Relaxed structures: Fd-3m HfW2(110) on Cmcm ScSi(001)

2 cells of HfW2(110) on 4 of ScSi(001), with [1-10] along [1-10]; the film is strained by +1.1% and −3.5% in the plane and +1.1% along its normal. The learned potential PET-MAD placed the film on the substrate, for up to three pairs of terminations. DFT then relaxed up to 6 Å on each side of the interface, with the rest of the substrate held and the rest of the film rigid, and the same atoms of each slab alone.

The interface (20 Hf, 28 Sc, 28 Si and 40 W atoms), relaxed in r2SCAN+rVV10:
116
Lattice="-1.993 4.9425 0 -13.951 -4.9425 0 0 0 38.4" pbc="T T F"
Si -13.951 0.595 7.015
Si -9.965 0.595 7.015
Si -5.979 0.595 7.015
Si -1.993 0.595 7.015
Sc -11.959 -1.365 7.138
Sc -7.973 -1.365 7.138
Sc -3.987 -1.365 7.138
Sc -1.994 3.578 7.138
Sc -13.95 -3.586 8.891
Si -13.951 -0.803 8.925
Si -9.964 -0.803 8.925
Si -5.979 -0.803 8.925
Sc -11.957 1.357 8.891
Sc -7.971 1.357 8.891
Sc -3.985 1.357 8.891
Si -3.986 4.139 8.925
Si -11.958 -4.173 10.757
Sc -11.958 -1.412 10.756
Sc -7.972 -1.412 10.756
Sc -3.986 -1.412 10.756
Si -9.965 0.769 10.757
Si -5.979 0.769 10.757
Si -1.993 0.769 10.757
Sc -1.993 3.53 10.756
Sc -13.951 -3.566 12.57
Si -13.951 -0.797 12.57
Si -9.965 -0.797 12.57
Si -5.979 -0.797 12.57
Sc -11.958 1.376 12.57
Sc -7.972 1.376 12.57
Sc -3.986 1.376 12.57
Si -3.986 4.145 12.57
Sc -7.95 -1.384 14.328
Si -11.916 -4.15 14.428
Sc -11.951 -1.383 14.433
Si -9.977 0.804 14.353
Si -6 0.851 14.37
Sc -4.032 -1.315 14.466
Si -1.993 0.835 14.469
Sc -2 3.613 14.505
Sc -8.008 1.393 16.041
Si -9.883 -0.815 16.087
Sc -4.084 1.455 16.158
Sc -13.821 -3.55 16.269
Si -6.134 -0.578 16.306
Sc -11.894 1.271 16.285
Si -13.859 -0.825 16.382
Si -2.127 -0.718 16.427
Sc -8.044 -1.715 17.758
Sc -2.045 3.382 17.854
Sc -6.57 3.171 18.016
Sc -11.505 -1.449 18.058
Si -9.355 0.608 18.281
Si -1.42 0.839 18.391
Si -13.827 0.573 18.488
Si -4.224 1.114 18.771
W -6.824 0.326 19.013
W -13.843 -2.429 19.329
W -11.445 1.402 19.341
W -4.38 3.819 19.398
Hf -8.752 2.345 20.639
W -11.672 -2.93 20.747
Hf -9.523 -0.791 20.671
W -12.651 -0.474 20.697
W -4.66 -0.489 20.735
Hf -15.746 -0.182 20.735
W -5.7 1.981 20.718
Hf -2.492 1.694 20.817
W -6.929 0.13 21.975
W -11.38 1.381 22.023
W -13.884 -2.324 22.065
W -4.409 3.834 22.084
W -8.144 -1.707 23.369
Hf -11.261 -1.399 23.388
Hf -13.998 0.451 23.399
W -9.144 0.759 23.366
W -1.165 0.754 23.419
Hf -4.303 1.055 23.404
Hf -7.043 2.907 23.377
W -2.165 3.227 23.411
W -13.881 -2.333 24.756
W -6.905 0.139 24.756
W -11.39 1.374 24.756
W -4.415 3.846 24.756
W -11.639 -2.951 26.106
Hf -9.522 -0.789 26.107
W -12.636 -0.48 26.106
W -4.663 -0.479 26.106
Hf -15.749 -0.169 26.105
Hf -2.546 1.682 26.107
W -5.66 1.991 26.106
Hf -8.773 2.302 26.105
W -13.885 -2.337 27.443
W -6.91 0.134 27.443
W -11.383 1.38 27.441
W -4.408 3.851 27.441
W -8.149 -1.714 28.817
Hf -11.295 -1.413 28.814
Hf -13.974 0.453 28.813
W -9.148 0.757 28.814
W -1.173 0.757 28.817
Hf -4.319 1.058 28.814
Hf -6.999 2.924 28.813
W -2.173 3.228 28.814
W -13.884 -2.322 30.227
W -6.909 0.149 30.227
W -11.381 1.365 30.222
W -4.406 3.836 30.222
Hf -9.563 -0.814 31.322
Hf -15.705 -0.141 31.322
Hf -2.587 1.657 31.322
Hf -8.729 2.33 31.322
W -11.634 -2.952 31.396
W -4.658 -0.48 31.396
W -12.631 -0.48 31.457
W -5.655 1.991 31.457

The strained slab of Fd-3m HfW2(110) alone (20 Hf and 40 W atoms), relaxed in r2SCAN+rVV10:
60
Lattice="-1.993 4.9425 0 -13.951 -4.9425 0 0 0 25.6" pbc="T T F"
W -14.008 -2.45 6.825
W -7.032 0.02 6.825
W -11.267 1.454 6.825
W -4.292 3.925 6.825
W -11.641 -2.97 7.922
W -12.637 -0.498 7.914
W -4.665 -0.499 7.922
W -5.662 1.973 7.914
Hf -9.527 -0.802 8.06
Hf -15.747 -0.195 8.06
Hf -2.551 1.669 8.06
Hf -8.772 2.276 8.06
W -13.884 -2.35 9.324
W -6.908 0.121 9.324
W -11.391 1.352 9.324
W -4.415 3.824 9.324
W -8.153 -1.734 10.716
Hf -11.272 -1.432 10.68
Hf -14.002 0.435 10.68
W -9.149 0.737 10.716
W -1.177 0.737 10.716
Hf -4.297 1.039 10.68
Hf -7.027 2.906 10.68
W -2.174 3.208 10.716
W -13.883 -2.352 12.05
W -6.907 0.119 12.05
W -11.392 1.355 12.05
W -4.416 3.826 12.05
W -11.64 -2.97 13.401
Hf -9.523 -0.808 13.401
W -12.637 -0.499 13.4
W -4.665 -0.499 13.401
Hf -15.75 -0.189 13.4
Hf -2.548 1.663 13.401
W -5.662 1.972 13.4
Hf -8.775 2.283 13.4
W -13.887 -2.356 14.738
W -6.912 0.115 14.738
W -11.385 1.36 14.735
W -4.41 3.832 14.735
W -8.151 -1.733 16.112
Hf -11.297 -1.433 16.108
Hf -13.976 0.434 16.108
W -9.15 0.737 16.108
W -1.175 0.738 16.112
Hf -4.321 1.039 16.108
Hf -7 2.905 16.108
W -2.174 3.209 16.108
W -13.886 -2.342 17.522
W -6.911 0.129 17.522
W -11.383 1.346 17.517
W -4.407 3.817 17.517
Hf -9.565 -0.834 18.616
Hf -15.707 -0.16 18.617
Hf -2.589 1.638 18.616
Hf -8.731 2.311 18.617
W -11.636 -2.971 18.69
W -4.66 -0.5 18.69
W -12.632 -0.499 18.752
W -5.657 1.972 18.752

The interface (20 Hf, 28 Sc, 28 Si and 40 W atoms), relaxed in r2SCAN+rVV10:
116
Lattice="-1.993 4.9425 0 -13.951 -4.9425 0 0 0 38.4" pbc="T T F"
Si -13.951 0.595 6.539
Si -9.965 0.595 6.539
Si -5.979 0.595 6.539
Si -1.993 0.595 6.539
Sc -11.959 -1.365 6.663
Sc -7.973 -1.365 6.663
Sc -3.987 -1.365 6.663
Sc -1.994 3.578 6.663
Sc -13.95 -3.586 8.415
Si -13.951 -0.803 8.449
Si -9.964 -0.803 8.449
Si -5.979 -0.803 8.449
Sc -11.957 1.357 8.415
Sc -7.971 1.357 8.415
Sc -3.985 1.357 8.415
Si -3.986 4.139 8.449
Si -11.958 -4.173 10.281
Sc -11.958 -1.412 10.28
Sc -7.972 -1.412 10.28
Sc -3.986 -1.412 10.28
Si -9.965 0.769 10.281
Si -5.979 0.769 10.281
Si -1.993 0.769 10.281
Sc -1.993 3.53 10.28
Sc -13.951 -3.566 12.095
Si -13.951 -0.797 12.095
Si -9.965 -0.797 12.095
Si -5.979 -0.797 12.095
Sc -11.958 1.376 12.095
Sc -7.972 1.376 12.095
Sc -3.986 1.376 12.095
Si -3.986 4.145 12.095
Sc -3.99 -1.321 13.894
Si -9.954 0.804 13.92
Si -6.05 0.799 13.861
Si -11.946 -4.188 13.977
Sc -11.979 -1.409 13.986
Sc -7.943 -1.361 13.964
Si -1.931 0.881 13.952
Sc -2.008 3.623 14.013
Sc -4.139 1.465 15.41
Si -9.949 -0.794 15.738
Sc -11.907 1.347 15.738
Si -5.892 -0.694 15.763
Si -2.089 -0.492 15.847
Sc -7.943 1.433 15.771
Sc -13.738 -3.629 15.963
Si -13.942 -0.942 16.043
Sc -7.873 -1.331 17.493
Sc -3.004 2.677 17.497
Si -5.806 1.072 17.575
Sc -11.632 -1.597 17.704
Si -9.961 0.68 17.698
Si -13.52 0.644 17.811
Sc -3.882 -0.836 17.944
Si -1.225 0.589 18.035
W -14.67 -1.419 18.656
W -7.895 1.525 18.778
W -9.391 -0.593 19.97
W -10.37 1.96 20.009
Hf -13.179 -3.509 20.059
W -2.289 1.67 20.076
W -3.345 4.104 20.068
Hf -6.254 -0.912 20.157
Hf -12.473 -0.312 20.203
Hf -5.38 2.038 20.183
W -10.602 -2.474 21.296
W -3.579 -0.121 21.346
W -15.016 -1.336 21.37
W -8.111 1.224 21.373
W -12.81 -1.915 22.739
Hf -7.999 -1.59 22.719
Hf -10.71 0.269 22.726
W -13.809 0.569 22.733
Hf -0.979 0.832 22.728
W -5.838 0.55 22.756
Hf -3.698 2.681 22.762
W -6.834 3.025 22.756
W -10.578 -2.524 24.091
W -15.051 -1.303 24.095
W -3.592 -0.074 24.106
W -8.094 1.173 24.094
Hf -13.188 -3.463 25.449
Hf -6.213 -0.992 25.449
W -9.326 -0.683 25.448
Hf -12.44 -0.372 25.447
W -10.323 1.789 25.448
W -2.351 1.788 25.448
Hf -5.464 2.099 25.447
W -3.347 4.26 25.448
W -10.567 -2.536 26.792
W -15.054 -1.3 26.794
W -3.591 -0.064 26.792
W -8.079 1.171 26.794
W -12.788 -1.92 28.139
W -13.79 0.573 28.141
W -5.813 0.551 28.139
W -6.814 3.044 28.141
Hf -7.982 -1.626 28.163
Hf -10.693 0.241 28.178
Hf -1.006 0.845 28.163
Hf -3.718 2.713 28.178
W -15.044 -1.313 29.453
W -8.069 1.158 29.453
W -10.56 -2.519 29.6
W -3.584 -0.048 29.6
Hf -13.239 -3.487 30.742
Hf -6.263 -1.016 30.742
Hf -12.49 -0.362 30.727
Hf -5.515 2.109 30.727
W -10.332 1.81 30.832
W -3.357 4.282 30.832
W -9.345 -0.709 30.903
W -2.37 1.762 30.903
W -14.981 -1.282 31.933
W -8.006 1.19 31.933

The strained slab of Fd-3m HfW2(110) alone (20 Hf and 40 W atoms), relaxed in r2SCAN+rVV10:
60
Lattice="-1.993 4.9425 0 -13.951 -4.9425 0 0 0 26.88" pbc="T T F"
W -15.026 -1.274 6.917
W -8.051 1.197 6.917
W -9.381 -0.717 7.985
W -10.357 1.788 8.048
W -2.405 1.754 7.984
W -3.382 4.26 8.049
Hf -13.279 -3.483 8.129
Hf -6.304 -1.012 8.129
Hf -12.499 -0.375 8.106
Hf -5.524 2.097 8.106
W -10.573 -2.533 9.308
W -3.598 -0.061 9.308
W -15.088 -1.326 9.415
W -8.113 1.145 9.415
W -12.832 -1.928 10.736
Hf -8.001 -1.634 10.723
Hf -10.72 0.223 10.711
W -5.856 0.543 10.736
W -13.824 0.552 10.734
Hf -1.025 0.837 10.723
Hf -3.744 2.694 10.711
W -6.849 3.023 10.734
W -10.591 -2.546 12.086
W -15.078 -1.316 12.097
W -3.615 -0.075 12.086
W -8.103 1.155 12.097
Hf -13.205 -3.477 13.441
Hf -6.23 -1.005 13.441
W -9.344 -0.696 13.44
Hf -12.457 -0.386 13.44
W -10.34 1.775 13.44
W -2.368 1.775 13.44
Hf -5.482 2.085 13.44
W -3.364 4.247 13.44
W -10.584 -2.549 14.784
W -15.072 -1.314 14.786
W -3.609 -0.078 14.784
W -8.096 1.158 14.786
W -12.806 -1.934 16.131
W -5.83 0.537 16.131
W -13.807 0.559 16.133
W -6.832 3.03 16.133
Hf -7.999 -1.639 16.155
Hf -10.711 0.228 16.17
Hf -1.024 0.832 16.155
Hf -3.735 2.699 16.17
W -15.062 -1.326 17.445
W -8.086 1.145 17.445
W -10.577 -2.533 17.592
W -3.602 -0.062 17.592
Hf -13.256 -3.501 18.735
Hf -6.281 -1.03 18.735
Hf -12.507 -0.376 18.719
Hf -5.532 2.095 18.719
W -10.35 1.797 18.824
W -3.374 4.268 18.824
W -9.363 -0.723 18.895
W -2.387 1.748 18.895
W -14.999 -1.295 19.925
W -8.023 1.176 19.925

The interface (20 Hf, 28 Sc, 28 Si and 40 W atoms), relaxed in r2SCAN+rVV10:
116
Lattice="-1.993 4.9425 0 -13.951 -4.9425 0 0 0 38.4" pbc="T T F"
Si -13.951 0.595 6.735
Si -9.965 0.595 6.735
Si -5.979 0.595 6.735
Si -1.993 0.595 6.735
Sc -11.959 -1.365 6.858
Sc -7.973 -1.365 6.858
Sc -3.987 -1.365 6.858
Sc -1.994 3.578 6.858
Sc -13.95 -3.586 8.611
Si -13.951 -0.803 8.645
Si -9.964 -0.803 8.645
Si -5.979 -0.803 8.645
Sc -11.957 1.357 8.611
Sc -7.971 1.357 8.611
Sc -3.985 1.357 8.611
Si -3.986 4.139 8.645
Si -11.958 -4.173 10.477
Sc -11.958 -1.412 10.476
Sc -7.972 -1.412 10.476
Sc -3.986 -1.412 10.476
Si -9.965 0.769 10.477
Si -5.979 0.769 10.477
Si -1.993 0.769 10.477
Sc -1.993 3.53 10.476
Sc -13.951 -3.566 12.29
Si -13.951 -0.797 12.29
Si -9.965 -0.797 12.29
Si -5.979 -0.797 12.29
Sc -11.958 1.376 12.29
Sc -7.972 1.376 12.29
Sc -3.986 1.376 12.29
Si -3.986 4.145 12.29
Si -11.963 -4.117 14.126
Sc -11.972 -1.375 14.132
Sc -7.97 -1.389 14.128
Si -9.964 0.795 14.139
Si -5.955 0.799 14.126
Si -2.007 0.8 14.145
Sc -2.029 3.579 14.136
Sc -3.951 -1.374 14.156
Si -14.003 -0.792 15.85
Si -5.951 -0.817 15.905
Sc -13.963 -3.576 16.032
Si -9.949 -0.812 15.959
Sc -11.945 1.328 16.049
Sc -7.946 1.315 15.963
Si -4.012 4.199 16.047
Sc -3.971 1.372 16.067
Sc -12.12 -1.479 17.476
Sc -7.896 -1.577 17.607
Sc -1.956 3.485 17.672
Si -6.003 0.584 17.823
Sc -6.046 3.454 17.913
Si -9.806 0.414 18.041
Si -1.973 0.772 18.035
Si -11.423 -4.01 18.481
W -13.682 -3.523 19.548
W -7.708 1.445 19.523
W -14.451 -1.013 19.897
W -6.498 -1.015 19.86
Hf -4.349 1.123 19.854
Hf -10.853 1.78 20.006
Hf -11.414 -1.339 20.078
Hf -3.685 4.122 20.098
W -8.813 -0.375 21.042
W -1.817 2.035 21.108
W -6.33 3.227 21.059
W -13.365 0.848 21.177
W -10.081 -2.25 22.528
Hf -13.219 -1.966 22.521
W -11.065 0.222 22.525
W -3.105 0.175 22.505
Hf -6.231 0.498 22.459
Hf -8.965 2.369 22.485
W -4.114 2.636 22.515
Hf -1.978 4.821 22.541
W -8.82 -0.401 23.836
W -6.362 3.276 23.847
W -13.332 0.821 23.878
W -1.861 2.041 23.858
W -13.575 -3.508 25.214
Hf -11.458 -1.346 25.214
W -14.572 -1.037 25.213
W -6.599 -1.037 25.214
Hf -4.482 1.125 25.214
W -7.596 1.434 25.213
Hf -10.71 1.745 25.213
Hf -3.734 4.216 25.213
W -8.842 -0.419 26.564
W -13.326 0.817 26.564
W -1.867 2.053 26.564
W -6.351 3.288 26.564
W -10.087 -2.273 27.893
Hf -13.198 -1.968 27.942
W -11.084 0.199 27.884
W -3.111 0.199 27.893
Hf -6.223 0.504 27.942
Hf -8.968 2.366 27.943
W -4.108 2.67 27.884
Hf -1.993 4.837 27.943
W -8.846 -0.41 29.282
W -13.321 0.81 29.285
W -1.87 2.061 29.282
W -6.345 3.281 29.285
Hf -11.487 -1.351 30.538
Hf -4.511 1.121 30.538
Hf -10.681 1.752 30.536
Hf -3.706 4.223 30.536
W -13.572 -3.512 30.697
W -14.571 -1.042 30.744
W -6.597 -1.041 30.697
W -7.595 1.43 30.744
W -9.029 -0.527 31.767
W -13.13 0.926 31.767
W -2.054 1.944 31.767
W -6.155 3.397 31.767

The strained slab of Fd-3m HfW2(110) alone (20 Hf and 40 W atoms), relaxed in r2SCAN+rVV10:
60
Lattice="-1.993 4.9425 0 -13.951 -4.9425 0 0 0 25.6" pbc="T T F"
W -14.554 -1.031 6.827
W -7.579 1.441 6.827
W -13.557 -3.502 6.903
Hf -11.501 -1.353 6.946
W -6.582 -1.03 6.903
Hf -4.525 1.119 6.946
Hf -10.632 1.763 6.946
Hf -3.656 4.234 6.946
W -8.816 -0.404 8.106
W -13.317 0.814 8.106
W -1.841 2.067 8.106
W -6.341 3.285 8.106
W -10.07 -2.266 9.479
Hf -13.209 -1.958 9.486
Hf -15.899 -0.103 9.486
W -11.066 0.205 9.48
W -3.094 0.205 9.479
Hf -6.233 0.513 9.486
Hf -8.924 2.368 9.486
W -4.091 2.676 9.48
W -8.826 -0.415 10.855
W -13.307 0.826 10.856
W -1.851 2.056 10.855
W -6.331 3.297 10.856
W -13.557 -3.502 12.199
Hf -11.44 -1.34 12.2
W -14.554 -1.031 12.199
W -6.582 -1.03 12.199
Hf -4.465 1.131 12.2
W -7.579 1.44 12.199
Hf -10.692 1.751 12.199
Hf -3.716 4.222 12.199
W -8.825 -0.412 13.549
W -13.309 0.823 13.55
W -1.849 2.059 13.549
W -6.333 3.294 13.55
W -10.069 -2.266 14.878
Hf -13.181 -1.961 14.928
W -11.066 0.205 14.869
W -3.094 0.205 14.878
Hf -6.205 0.51 14.928
Hf -8.951 2.372 14.928
W -4.091 2.676 14.869
Hf -1.975 4.844 14.928
W -8.828 -0.404 16.268
W -13.303 0.816 16.271
W -1.853 2.067 16.268
W -6.328 3.287 16.271
Hf -11.469 -1.344 17.524
Hf -4.494 1.127 17.524
Hf -10.664 1.759 17.522
Hf -3.688 4.23 17.522
W -13.555 -3.506 17.683
W -14.553 -1.035 17.73
W -6.579 -1.035 17.683
W -7.578 1.436 17.73
W -9.012 -0.521 18.752
W -13.113 0.932 18.753
W -2.036 1.95 18.752
W -6.137 3.403 18.753
